Relaxed surfaces of Ag4MgIn3Cd8ISe15 (Pm)

Miller indices refer to the conventional cell with roughly a = 8.6 Å, b = 8.6 Å, c = 12.0 Å, beta = 90.0°. A slab's termination, or an adsorbate's site, needn't be the most stable one. Unless it was free, the lattice is the bulk crystal's, which may come from another functional.

A (010) slab (8 Ag, 16 Cd, 2 I, 6 In, 2 Mg and 30 Se atoms), relaxed in r2SCAN with the first 31 atoms held:
64
Lattice="8.7063 0 0 0.0157 12.1238 0 0 0 29.7208" pbc="T T F"
Se 4.333 4.528 11.544
Cd 2.105 3.035 11.598
Cd 6.564 3.037 11.59
Cd 6.543 9.056 11.627
Se 4.416 10.675 11.646
Se 8.696 10.657 11.569
Se 8.689 4.57 11.656
In 4.341 0.048 13.792
Ag 8.693 0.028 13.792
Se 2.197 1.507 13.792
Se 6.486 1.514 13.792
Ag 4.718 5.834 13.792
Mg 8.536 5.909 13.792
I 2.184 7.547 13.792
Se 6.638 7.589 13.792
Se 8.689 4.57 15.928
Se 4.416 10.675 15.939
Cd 2.105 3.035 15.987
Cd 6.564 3.037 15.995
Se 4.333 4.528 16.041
Cd 6.543 9.056 15.958
Se 8.696 10.657 16.016
Cd 2.219 9.278 16.201
Ag 4.316 0.015 18.157
In 8.663 0.038 18.157
Se 2.12 1.482 18.157
Se 6.521 1.488 18.157
Ag 8.637 5.974 18.157
In 4.369 6.055 18.157
Se 2.176 7.512 18.157
Se 6.487 7.565 18.157
Se 8.704 4.629 6.834
Se 4.35 10.662 6.831
Se 4.341 4.649 7.306
Se 8.693 10.692 7.293
Cd 2.03 3.467 7.841
Cd 6.66 3.477 7.831
Cd 2.297 9.506 7.79
Cd 6.384 9.511 7.842
Ag 8.683 5.649 9.227
Ag 4.356 11.799 9.172
In 8.684 0.058 9.415
In 4.353 6.11 9.446
Se 2.207 1.42 9.468
Se 6.467 1.43 9.455
Se 2.12 7.485 9.46
Se 6.574 7.482 9.48
Cd 2.209 9.266 11.41
Se 4.301 4.445 20.201
Cd 2.191 9.167 20.231
Se 8.687 10.59 20.247
Se 4.413 10.571 20.3
Cd 2.025 2.969 20.407
Cd 6.573 2.993 20.378
Se 8.665 4.579 20.404
Cd 6.554 8.949 20.47
Ag 5.087 6.236 21.775
In 4.336 0.445 21.897
Ag 8.68 0.49 21.911
Mg 8.559 6.434 22.061
Se 2.208 1.577 22.643
Se 6.456 1.599 22.629
I 2.281 7.559 22.658
Se 6.677 7.834 22.82

A (010) slab (8 Ag, 16 Cd, 2 I, 6 In, 2 Mg and 30 Se atoms), relaxed in r2SCAN with the first 32 atoms held:
64
Lattice="8.7063 0 0 0.0157 12.1238 0 0 0 29.9014" pbc="T T F"
In 4.341 0.048 11.564
Ag 8.693 0.028 11.564
Se 2.197 1.507 11.564
Se 6.486 1.514 11.564
Ag 4.718 5.834 11.564
Mg 8.536 5.909 11.564
I 2.184 7.547 11.564
Se 6.638 7.589 11.564
Se 8.689 4.57 13.7
Cd 6.543 9.056 13.729
Se 4.416 10.675 13.71
Cd 2.105 3.035 13.759
Cd 6.564 3.037 13.767
Se 4.333 4.528 13.812
Se 8.696 10.657 13.787
Cd 2.219 9.278 13.973
Ag 4.316 0.015 15.928
In 8.663 0.038 15.928
Se 2.12 1.482 15.928
Se 6.521 1.488 15.928
Ag 8.637 5.974 15.928
In 4.369 6.055 15.928
Se 2.176 7.512 15.928
Se 6.487 7.565 15.928
Cd 2.219 9.278 17.884
Se 4.333 4.528 18.044
Cd 2.105 3.035 18.098
Cd 6.564 3.037 18.09
Cd 6.543 9.056 18.127
Se 4.416 10.675 18.146
Se 8.696 10.657 18.069
Se 8.689 4.57 18.157
Se 2.113 1.575 7.04
Se 6.552 1.59 7.013
Se 2.193 7.581 7.039
Se 6.461 7.654 7.062
In 8.674 0.45 7.745
Ag 4.337 0.501 7.775
In 4.35 6.477 7.791
Ag 8.656 6.498 7.835
Cd 2.244 9.267 9.014
Cd 2.1 2.966 9.292
Cd 6.549 2.962 9.273
Cd 6.565 8.985 9.33
Se 4.327 4.462 9.358
Se 8.713 10.6 9.384
Se 8.677 4.495 9.476
Se 4.437 10.628 9.457
Se 2.121 1.414 20.229
Se 6.582 1.439 20.221
Se 6.485 7.465 20.222
In 4.364 0.104 20.273
Mg 8.521 5.916 20.327
I 2.169 7.595 20.348
Ag 4.571 5.546 20.492
Ag 8.708 11.826 20.53
Cd 6.636 9.435 21.848
Cd 2.223 3.434 21.921
Cd 6.446 3.413 21.958
Cd 2.042 9.95 22.102
Se 8.688 4.613 22.488
Se 4.429 10.828 22.467
Se 4.329 4.539 22.852
Se 8.523 10.78 22.923

A (100) slab (8 Ag, 16 Cd, 2 I, 6 In, 2 Mg and 30 Se atoms), relaxed in r2SCAN with the first 32 atoms held:
64
Lattice="8.7284 0 0 0 12.1238 0 0 0 29.703" pbc="T T F"
Mg 0 6.204 11.412
Ag 4.364 6.138 11.513
In 4.364 12.075 11.547
Se 2.223 1.456 11.566
Se 6.505 1.456 11.566
Se 2.136 7.543 11.567
Se 6.592 7.543 11.567
Ag 0 12.085 11.577
Cd 2.195 9.075 13.691
Cd 6.534 9.075 13.691
Se 4.364 10.628 13.708
Cd 2.409 2.831 13.797
Cd 6.32 2.831 13.797
I 0 4.563 13.764
Se 4.364 4.598 13.756
Se 0 10.602 13.785
Se 2.248 7.579 15.917
Se 6.48 7.579 15.917
In 0 12.059 15.931
Ag 4.364 12.092 15.906
Se 2.146 1.432 15.992
Se 6.582 1.432 15.992
In 4.364 6.052 15.951
Ag 0 6.273 16.301
Cd 2.165 3.048 18.121
Cd 6.563 3.048 18.121
Se 4.364 4.539 18.067
Cd 2.203 9.067 18.15
Cd 6.526 9.067 18.15
Se 0 10.59 18.074
Se 4.364 10.616 18.109
Se 0 4.515 18.218
Se 2.125 1.567 7.074
Se 6.603 1.567 7.074
Se 2.219 7.601 7.136
Se 6.509 7.601 7.136
In 0 0.412 7.802
Ag 4.364 0.505 7.794
Ag 0 6.463 7.897
In 4.364 6.473 7.852
Cd 2.149 2.992 9.288
Cd 6.58 2.992 9.288
Se 4.364 4.461 9.442
Cd 2.198 9.019 9.36
Cd 6.53 9.019 9.36
Se 0 10.552 9.414
Se 4.364 10.59 9.436
Se 0 4.469 9.573
Mg 0 6.242 20.108
Se 2.141 1.379 20.232
Se 6.588 1.379 20.232
Se 2.203 7.488 20.27
Se 6.526 7.488 20.27
In 4.364 12.085 20.253
Ag 4.364 5.832 20.458
Ag 0 11.671 20.5
Cd 2.577 3.338 21.801
Cd 6.152 3.338 21.801
Cd 2.054 9.513 21.884
Cd 6.674 9.513 21.884
Se 4.364 10.722 22.443
I 0 4.587 22.526
Se 4.364 4.726 22.89
Se 0 10.672 22.886

A (11-2) slab (12 Ag, 24 Cd, 3 I, 9 In, 3 Mg and 45 Se atoms), relaxed in r2SCAN with the first 32 atoms held:
96
Lattice="12.3282 0 0 0.0423 17.2829 0 0 0 25.5705" pbc="T T F"
Ag 9.33 10.86 11.524
Se 4.633 0.05 11.6
Se 10.777 0.051 11.628
In 3.12 2.148 11.631
Se 4.624 4.29 11.627
Cd 9.251 6.535 11.591
I 4.648 8.697 11.602
Se 10.848 8.66 11.59
Ag 2.859 11.178 11.639
Se 4.723 13.032 11.631
Cd 9.33 15.111 11.584
In 9.262 2.157 11.653
Se 10.74 4.317 11.679
Cd 2.918 6.288 11.66
Se 10.87 12.993 11.653
Cd 3.115 15.18 11.654
Mg 0.163 13.052 13.589
Se 1.593 2.227 13.734
Se 7.744 10.915 13.735
Se 7.719 15.161 13.728
Cd 0.068 0.038 13.758
Cd 6.133 0.073 13.796
Se 7.748 2.21 13.763
Ag 0.042 4.364 13.779
Ag 6.189 4.367 13.8
Se 7.772 6.528 13.83
Cd 0.037 8.749 13.77
Se 1.503 10.916 13.844
In 6.195 13.043 13.786
Se 1.566 15.143 13.769
Se 1.553 6.55 13.876
Cd 6.329 8.713 14.046
Se 4.622 17.208 6.938
Se 10.881 17.155 6.921
Se 4.791 4.181 7.027
Se 4.828 8.679 7.086
I 10.834 4.269 7.158
Se 11.098 8.753 7.192
Se 10.925 13 7.197
Se 4.704 13.008 7.257
Cd 3.497 2.155 7.825
Ag 3.783 6.431 7.752
Cd 9.577 1.856 7.934
Cd 3.551 10.698 7.885
In 9.711 15.12 7.871
In 3.524 15.165 7.897
Cd 9.702 10.795 7.985
Ag 9.467 7.055 8.052
Mg 6.257 8.589 9.137
Ag 5.86 0.054 9.225
Ag 12.044 0.039 9.284
Cd 6.033 4.323 9.286
Se 1.605 6.484 9.372
Cd 6.269 12.954 9.436
Se 7.716 15.233 9.434
Se 1.512 2.084 9.537
In 0.023 8.57 9.455
Se 7.639 10.732 9.489
Se 1.491 10.77 9.459
Cd 0.035 12.975 9.482
Se 1.531 15.211 9.479
Se 7.642 2.097 9.582
Cd 0.079 4.341 9.624
Se 7.57 6.459 9.57
Se 10.667 4.392 15.811
Se 4.615 0.018 15.927
Cd 3.175 2.199 15.933
Se 4.561 4.451 15.882
Se 10.765 8.721 15.908
Se 4.662 13.085 15.877
I 10.838 13.114 15.932
Se 10.767 17.259 15.857
In 3.1 6.627 16.026
In 9.256 6.601 16.015
Se 4.635 8.721 16.03
Cd 3.055 10.891 16.029
Cd 9.195 2.189 16.063
Cd 8.943 10.654 16.132
Ag 2.946 15.191 16.077
Ag 8.683 15.365 16.173
In 0.382 0.083 17.439
Cd 0.381 4.49 17.376
Cd 6.623 4.408 17.491
Ag 0.528 8.871 17.499
Mg 6.486 0.062 17.619
Ag 6.746 8.822 17.641
Cd 0.817 13.125 17.715
Cd 6.647 13.165 17.656
Se 1.561 2.246 18.085
Se 1.659 6.574 18.141
Se 7.715 2.186 18.201
Se 7.891 6.544 18.172
Se 1.833 10.915 18.331
Se 7.832 11.009 18.397
Se 1.695 15.433 18.423
Se 7.688 15.345 18.518

A (010) slab (16 Ag, 32 Cd, 4 I, 12 In, 4 Mg and 60 Se atoms), relaxed in r2SCAN with the first 80 atoms held:
128
Lattice="8.7063 0 0 0.0314 24.2477 0 0 0 31.8568" pbc="T T F"
Ag 4.316 0.015 11.564
In 8.663 0.038 11.564
Se 2.12 1.482 11.564
Se 6.521 1.488 11.564
Ag 8.637 5.974 11.564
In 4.369 6.055 11.564
Se 2.176 7.512 11.564
Se 6.487 7.565 11.564
Ag 4.332 12.139 11.564
In 8.679 12.162 11.564
Se 2.136 13.606 11.564
Se 6.537 13.612 11.564
Ag 8.653 18.098 11.564
In 4.384 18.179 11.564
Se 2.192 19.635 11.564
Se 6.503 19.689 11.564
Cd 2.219 9.278 13.52
Cd 2.234 21.402 13.52
Cd 2.105 3.035 13.734
Cd 6.564 3.037 13.726
Se 4.333 4.528 13.68
Se 8.696 10.657 13.705
Cd 2.12 15.159 13.734
Cd 6.579 15.161 13.726
Se 4.348 16.651 13.68
Se 8.712 22.781 13.705
Se 8.689 4.57 13.792
Cd 6.543 9.056 13.763
Se 4.416 10.675 13.782
Se 8.705 16.694 13.792
Cd 6.559 21.18 13.763
Se 4.432 22.799 13.782
In 4.341 0.048 15.928
Ag 8.693 0.028 15.928
Se 2.197 1.507 15.928
Se 6.486 1.514 15.928
Ag 4.718 5.834 15.928
Mg 8.536 5.909 15.928
I 2.184 7.547 15.928
Se 6.638 7.589 15.928
In 4.357 12.172 15.928
Ag 8.709 12.152 15.928
Se 2.213 13.631 15.928
Se 6.502 13.638 15.928
Ag 4.734 17.957 15.928
Mg 8.552 18.033 15.928
I 2.2 19.671 15.928
Se 6.654 19.712 15.928
Cd 2.105 3.035 18.123
Cd 6.564 3.037 18.131
Se 8.689 4.57 18.064
Cd 6.543 9.056 18.093
Se 4.416 10.675 18.075
Cd 2.12 15.159 18.123
Cd 6.579 15.161 18.131
Se 8.705 16.694 18.064
Cd 6.559 21.18 18.093
Se 4.432 22.799 18.075
Se 4.333 4.528 18.177
Se 8.696 10.657 18.152
Se 4.348 16.651 18.177
Se 8.712 22.781 18.152
Cd 2.219 9.278 18.337
Cd 2.234 21.402 18.337
Ag 4.316 0.015 20.293
In 8.663 0.038 20.293
Se 2.12 1.482 20.293
Se 6.521 1.488 20.293
Ag 8.637 5.974 20.293
In 4.369 6.055 20.293
Se 2.176 7.512 20.293
Se 6.487 7.565 20.293
Ag 4.332 12.139 20.293
In 8.679 12.162 20.293
Se 2.136 13.606 20.293
Se 6.537 13.612 20.293
Ag 8.653 18.098 20.293
In 4.384 18.179 20.293
Se 2.192 19.635 20.293
Se 6.503 19.689 20.293
Se 2.147 13.889 7.028
Se 6.465 13.874 7.038
Se 6.651 20.088 7.057
I 2.303 19.754 7.193
In 4.301 12.828 7.679
Ag 8.666 12.79 7.737
Mg 8.563 18.819 7.872
Ag 4.975 18.523 8.002
Se 8.699 4.877 9.121
Se 4.274 10.656 9.122
Se 8.655 10.701 9.329
Se 8.658 16.739 9.311
Cd 6.392 21.432 9.329
Se 4.393 23.061 9.271
Se 4.345 4.665 9.413
Cd 2.032 15.212 9.37
Cd 6.572 15.21 9.376
Se 4.309 16.582 9.508
Se 8.725 22.823 9.474
Cd 2.358 21.577 9.619
Cd 2.136 9.417 9.88
Cd 6.428 9.508 9.932
Cd 1.979 3.529 9.972
Cd 6.714 3.528 9.969
Cd 1.995 15.653 21.885
Cd 6.729 15.652 21.888
Cd 6.444 21.632 21.925
Cd 2.151 21.541 21.977
Cd 2.342 9.453 22.237
Se 4.294 4.459 22.349
Se 8.709 10.699 22.383
Se 4.361 16.789 22.444
Cd 2.017 3.088 22.487
Cd 6.557 3.086 22.48
Se 8.642 4.615 22.546
Cd 6.377 9.308 22.527
Se 8.671 22.824 22.527
Se 4.377 10.937 22.586
Se 8.715 17.001 22.735
Se 4.29 22.78 22.735
Ag 4.959 6.399 23.855
Mg 8.547 6.695 23.985
Ag 8.65 0.666 24.12
In 4.286 0.704 24.178
I 2.288 7.631 24.664
Se 6.45 1.75 24.819
Se 2.131 1.765 24.829
Se 6.636 7.964 24.799
